Relaxed structures: R-3 BaSnF6(01-12) on Pm-3m BaSnO3(110)

2 cells of BaSnF6(01-12) on 3 of BaSnO3(110), with [2-1-10] along [1-11]; the film is strained by +3.5% and −2.4% in the plane and −0.6% along its normal. The learned potential PET-MAD placed the film on the substrate, for up to three pairs of terminations. DFT then relaxed up to 6 Å on each side of the interface, with the rest of the substrate held and the rest of the film rigid, and the same atoms of each slab alone.

The interface (33 Ba, 72 F, 63 O and 33 Sn atoms), relaxed in r2SCAN+rVV10:
201
Lattice="4.1233 5.8312 0 -8.2465 5.8312 0 0 0 53.76" pbc="T T F"
O -6.184 4.471 6.963
O -2.061 4.47 6.963
O 2.063 4.471 6.963
Ba -4.122 5.684 7.971
Ba 0.001 5.684 7.971
Ba -4.122 11.515 7.971
O 0.001 2.621 8.115
O -4.122 8.452 8.115
O 0.001 8.452 8.115
Sn -2.06 2.974 8.212
Sn 2.063 2.974 8.212
Sn -2.06 8.805 8.212
O -6.185 7.136 9.41
O -2.061 7.136 9.41
O 2.062 7.136 9.41
O -2.065 4.23 9.783
O 2.058 4.23 9.783
O -2.065 10.061 9.783
O -0.001 0.017 11.042
Sn -6.185 5.826 11.046
O -4.124 5.848 11.042
Sn -2.062 5.826 11.046
O -0.001 5.848 11.042
Sn 2.061 5.826 11.046
Ba -0.002 2.889 11.093
Ba -4.126 8.72 11.093
Ba -0.003 8.72 11.093
O -2.062 1.458 12.515
O -6.185 4.373 12.515
O -2.062 4.373 12.515
O 2.062 4.373 12.515
O -6.185 7.289 12.515
O -2.062 7.289 12.515
Ba 0 0 13.973
O -4.123 2.916 13.973
Sn -2.062 2.916 13.973
O 0 2.916 13.973
Sn 2.062 2.916 13.973
Ba -4.123 5.831 13.973
Ba 0 5.831 13.973
O -4.123 8.747 13.973
Sn -2.062 8.747 13.973
O -2.062 1.458 15.43
O -6.185 4.373 15.43
O -2.062 4.373 15.43
O 2.062 4.373 15.43
O -6.185 7.289 15.43
O -2.062 7.289 15.43
O 0 0 16.888
Ba -4.123 2.916 16.888
Ba 0 2.916 16.888
Sn -6.185 5.831 16.888
O -4.123 5.831 16.888
Sn -2.062 5.831 16.888
O 0 5.831 16.888
Sn 2.062 5.831 16.888
Ba -4.123 8.747 16.888
O -2.062 1.458 18.346
O -6.185 4.373 18.346
O -2.062 4.373 18.346
O 2.062 4.373 18.346
O -6.185 7.289 18.346
O -2.062 7.289 18.346
Ba 0 0 19.804
O -4.123 2.916 19.804
Sn -2.062 2.916 19.804
O 0 2.916 19.804
Sn 2.062 2.916 19.804
Ba -4.123 5.831 19.804
Ba 0 5.831 19.804
O -4.123 8.747 19.804
Sn -2.062 8.747 19.804
O -2.062 1.458 21.262
O -6.185 4.373 21.262
O -2.062 4.373 21.262
O 2.062 4.373 21.262
O -6.185 7.289 21.262
O -2.062 7.289 21.262
O 0.002 0.017 22.745
Ba 0.005 2.904 22.692
Sn -6.185 5.827 22.73
O -4.127 5.821 22.709
Sn -2.06 5.833 22.703
O 0.002 5.833 22.715
Sn 2.06 5.835 22.722
Ba -4.131 8.736 22.72
Ba 0 8.737 22.717
O -2.071 4.337 24.066
O 2.078 4.333 24.093
O -6.2 4.384 24.226
O -6.122 7.247 24.201
O -2.052 7.219 24.23
O 1.991 7.216 24.285
O -0.027 2.73 25.444
Sn 2.032 2.904 25.572
Sn -2.058 2.995 25.578
O -4.086 8.629 25.612
Sn -2.052 8.716 25.622
O -0.018 8.707 25.588
Ba 0.041 5.735 25.668
Ba -4.086 5.803 25.669
Ba -4.177 11.583 25.724
O 2.017 4.308 26.934
O -1.986 4.418 26.929
F -6.192 7.19 27.026
F -1.946 7.274 27.127
O -2.163 10.159 27.123
F 1.978 7.256 27.153
F -4.268 5.772 28.373
F -0.104 2.588 28.572
F 3.623 5.677 28.664
Sn -5.903 4.784 28.934
Sn -1.568 1.431 29.093
Ba -5.749 8.938 29.101
Ba -1.766 5.489 29.162
F 0.913 6.213 29.375
F -2.661 2.989 29.648
F -6.533 6.393 29.855
F -3.228 9.658 29.907
F -4.865 4.238 30.5
F -3.959 7.12 30.574
F -0.055 4.084 30.689
F -1.084 1.357 31.006
F 2.532 4.634 31.469
F -1.484 7.575 31.514
F 1.501 2.227 31.929
F -2.591 5.151 31.878
Ba -7.351 5.499 32.341
Ba -3.194 2.592 32.369
Sn 0.891 4.028 32.396
Sn -3.171 6.988 32.353
F 0.256 5.85 32.846
F -3.871 8.773 32.861
F -4.849 6.326 33.177
F -0.762 3.432 33.309
F 2.716 6.647 33.704
F -1.407 9.562 33.704
F 1.711 4.013 34.172
F -2.412 6.929 34.172
F -3.084 4.342 34.638
F -7.207 7.258 34.638
F 0.057 7.734 35.006
F -4.066 10.649 35.006
Sn -0.619 0.775 35.513
Sn -4.742 3.691 35.513
Ba -0.62 5.15 35.511
Ba -4.743 8.065 35.511
F -1.299 2.564 36.016
F -5.422 5.479 36.016
F 1.847 5.955 36.385
F -2.276 8.871 36.385
F 1.17 3.366 36.854
F -2.953 6.282 36.854
F 0.166 0.733 37.322
F -3.958 3.649 37.322
F -0.507 6.893 37.788
F -4.63 9.809 37.788
F -1.489 4.454 38.156
F -5.612 7.369 38.156
Ba -2.166 1.869 38.661
Sn 1.959 3.326 38.663
Ba -6.289 4.785 38.661
Sn -2.165 6.241 38.663
F 1.278 5.114 39.166
F -2.845 8.03 39.166
F 0.301 2.675 39.535
F -3.822 5.59 39.535
F 3.748 5.917 40.004
F -0.376 8.833 40.004
F -1.38 6.199 40.473
F -5.503 9.115 40.473
F -2.052 3.612 40.939
F -6.176 6.528 40.939
F 1.125 6.998 41.323
F -2.998 9.914 41.323
Sn -3.703 2.953 41.792
Sn -7.827 5.868 41.792
Ba 0.399 4.436 41.893
Ba -3.724 7.352 41.893
F -0.247 1.835 42.303
F -4.37 4.751 42.303
F 2.878 5.261 42.651
F -1.245 8.177 42.651
F -1.928 5.622 43.333
F -6.052 8.538 43.333
F -2.95 2.866 43.619
F -7.073 5.781 43.619
F 0.567 6.08 44.142
F -3.556 8.995 44.142
F -0.49 3.697 44.517
F -4.614 6.612 44.517
Ba -1.157 1.184 44.848
Ba -5.28 4.1 44.848
Sn -1.106 5.514 45.143
Sn -5.229 8.43 45.143
F 2.686 4.513 45.504
F -1.437 7.429 45.504
F -2.782 4.705 45.823
F -6.905 7.62 45.823
F -0.097 5.358 46.77
F -4.221 8.274 46.77

The strained slab of R-3 BaSnF6(01-12) alone (12 Ba, 72 F and 12 Sn atoms), relaxed in r2SCAN+rVV10:
96
Lattice="4.1233 5.8312 0 -8.2465 5.8312 0 0 0 33.6" pbc="T T F"
F 1.489 7.497 7.141
F -2.64 10.412 7.144
F 0.023 2.306 8.105
F -4.104 5.224 8.103
F 2.825 5.426 8.416
F -1.299 8.342 8.412
Sn -1.653 1.5 8.777
Sn -5.778 4.415 8.777
Ba -1.615 5.832 9.06
Ba -5.737 8.746 9.061
F -2.276 3.312 9.402
F -6.398 6.226 9.408
F 0.79 6.764 9.756
F -3.331 9.677 9.761
F 0.198 4.152 10.264
F -3.924 7.066 10.264
F -0.844 1.387 10.589
F -4.963 4.3 10.586
F 2.606 4.661 11.245
F -1.517 7.576 11.245
F -2.518 5.179 11.584
F -6.642 8.095 11.584
Ba -3.176 2.578 12.001
Ba -7.3 5.494 12.002
Sn 0.937 4.059 12.097
Sn -3.186 6.974 12.096
F 0.233 5.84 12.568
F -3.891 8.755 12.568
F -0.729 3.402 12.912
F -4.852 6.317 12.911
F 2.724 6.631 13.423
F -1.4 9.547 13.423
F 1.719 3.998 13.891
F -2.404 6.913 13.891
F -3.076 4.326 14.357
F -7.2 7.242 14.357
F 0.065 7.718 14.724
F -4.059 10.634 14.724
Sn -0.611 0.759 15.231
Sn -4.734 3.675 15.231
Ba -0.613 5.134 15.229
Ba -4.736 8.05 15.229
F -1.291 2.548 15.734
F -5.415 5.463 15.734
F 1.855 5.94 16.103
F -2.269 8.855 16.103
F 1.178 3.351 16.573
F -2.945 6.266 16.573
F 0.173 0.717 17.041
F -3.95 3.633 17.041
F -0.499 6.877 17.507
F -4.622 9.793 17.507
F -1.481 4.438 17.875
F -5.604 7.353 17.875
Ba -2.158 1.854 18.379
Sn 1.966 3.31 18.381
Ba -6.281 4.769 18.379
Sn -2.157 6.226 18.381
F 1.286 5.099 18.885
F -2.837 8.014 18.885
F 0.309 2.659 19.253
F -3.814 5.575 19.253
F 3.756 5.902 19.723
F -0.368 8.817 19.723
F -1.372 6.184 20.191
F -5.496 9.099 20.191
F -2.044 3.597 20.657
F -6.168 6.512 20.657
F 1.133 6.982 21.041
F -2.99 9.898 21.041
Sn -3.695 2.937 21.511
Sn -7.819 5.852 21.511
Ba 0.407 4.42 21.611
Ba -3.716 7.336 21.611
F -0.239 1.819 22.022
F -4.362 4.735 22.022
F 2.886 5.245 22.37
F -1.237 8.161 22.37
F -1.921 5.606 23.051
F -6.044 8.522 23.051
F -2.942 2.85 23.337
F -7.066 5.766 23.337
F 0.575 6.064 23.861
F -3.549 8.979 23.861
F -0.483 3.681 24.235
F -4.606 6.597 24.235
Ba -1.149 1.168 24.567
Ba -5.273 4.084 24.567
Sn -1.098 5.499 24.862
Sn -5.221 8.414 24.862
F 2.694 4.498 25.223
F -1.43 7.413 25.223
F -2.774 4.689 25.542
F -6.897 7.604 25.542
F -0.089 5.343 26.488
F -4.213 8.258 26.488
